Relaxed structures: Ba0.5Pb0.5TiO3/SrSn0.5Ti0.5O3 on GdScO3(001)

Each layer is strained to the substrate's lattice, and an alloy is one ordered cell. In a superlattice, the layers' middles were held while the interfaces relaxed.

A superlattice of the two layers (Ba5O72Pb6Sn6Sr13Ti18), relaxed in r2SCAN:
120
Lattice="5.601 0 0 0 5.601 0 0.0081 -0.1155 47.8612" pbc="T T T"
Ba 2.79 0.06 1.942
O 2.813 2.798 1.954
Pb 5.538 3.042 1.988
O 0.011 5.499 1.969
Ti 5.596 0.145 3.942
O 4.215 4.129 3.939
O 4.209 1.35 3.952
O 1.403 1.358 3.96
Ti 2.777 2.889 3.953
O 1.411 4.144 3.954
Ba 2.796 0.033 5.949
O 2.821 2.807 5.949
O 5.597 5.516 5.943
Pb 5.566 2.953 5.96
Ti 5.601 0 7.936
O 1.393 1.408 7.936
O 4.208 1.408 7.936
Ti 2.8 2.801 7.936
O 1.393 4.193 7.936
O 4.208 4.193 7.936
Ba 2.801 0 9.92
O 5.601 0 9.92
O 2.8 2.801 9.92
Pb 5.601 2.8 9.92
Ti 5.601 0 11.904
O 1.393 1.408 11.904
O 4.208 1.408 11.904
Ti 2.8 2.8 11.904
O 1.393 4.193 11.904
O 4.208 4.193 11.904
Ba 2.8 0 13.888
O 5.601 0 13.888
O 2.801 2.8 13.888
Pb 5.601 2.801 13.888
O 1.378 1.467 15.88
O 4.191 1.453 15.885
Ti 2.824 2.725 15.898
O 4.205 4.244 15.877
O 1.385 4.252 15.867
Ti 0.01 5.487 15.862
Pb 0.093 2.581 17.84
Ba 2.812 -0.043 17.874
O 0.013 0.097 17.873
O 2.748 2.819 17.856
O 4.18 1.451 19.836
Ti 0.012 5.47 19.848
O 1.395 1.468 19.875
Ti 2.851 2.72 19.89
O 1.404 4.276 19.911
O 4.175 4.268 19.879
Sr 2.831 -0.045 21.81
O 5.548 0.127 21.786
Pb 0.106 2.653 21.776
O 2.802 2.783 21.831
Sn 0.004 -0.021 23.831
O 1.235 1.62 23.81
Ti 2.815 2.791 23.835
O 1.639 4.369 23.779
O 3.968 1.228 23.895
O 4.332 3.988 23.884
Sr 2.791 -0.019 25.831
Sr 0.013 2.79 25.827
O 2.71 2.795 25.788
O 0.09 -0.042 25.878
Ti 5.598 -0.025 27.835
O 4.44 1.548 27.754
Sn 2.803 2.774 27.836
O 4.029 4.411 27.778
O 1.572 1.14 27.893
O 1.169 4.004 27.912
Sr 2.812 -0.028 29.836
O 5.487 -0.016 29.792
Sr 5.594 2.765 29.837
O 2.921 2.742 29.882
O 1.633 4.322 31.744
Sn 5.604 -0.044 31.838
O 1.237 1.586 31.765
Ti 2.804 2.756 31.838
O 3.974 1.19 31.933
O 4.37 3.926 31.911
Sr 2.794 -0.058 33.842
Sr 0.014 2.751 33.84
O 2.677 2.768 33.797
O 0.131 -0.075 33.885
O 4.435 1.504 35.749
Ti 5.605 -0.062 35.844
Sn 2.805 2.738 35.844
O 4.039 4.369 35.771
O 1.571 1.108 35.917
O 1.175 3.973 35.939
Sr 2.816 -0.067 37.846
O 5.479 -0.05 37.803
Sr 5.595 2.725 37.848
O 2.932 2.708 37.891
O 1.235 1.553 39.79
O 1.641 4.288 39.774
Sn 5.606 -0.083 39.853
O 3.967 1.142 39.932
Ti 2.813 2.715 39.851
O 4.381 3.879 39.918
O 2.718 2.722 41.815
O 0.094 -0.1 41.905
Sr 0.016 2.705 41.866
Sr 2.799 5.498 41.863
O 4.447 1.467 43.829
O 4.038 4.338 43.829
Ti 0.015 -0.099 43.868
O 1.584 1.055 43.911
Sn 2.807 2.7 43.862
O 1.166 3.923 43.917
Sr 2.814 -0.083 45.888
O 2.866 2.673 45.899
Sr 5.598 2.735 45.916
O 5.567 5.472 45.857
Ti 5.598 0.008 47.784
O 4.198 1.216 47.796
O 1.389 1.264 47.763
Ti 2.796 2.782 47.834
O 4.244 4.018 47.828
O 1.448 4.072 47.772
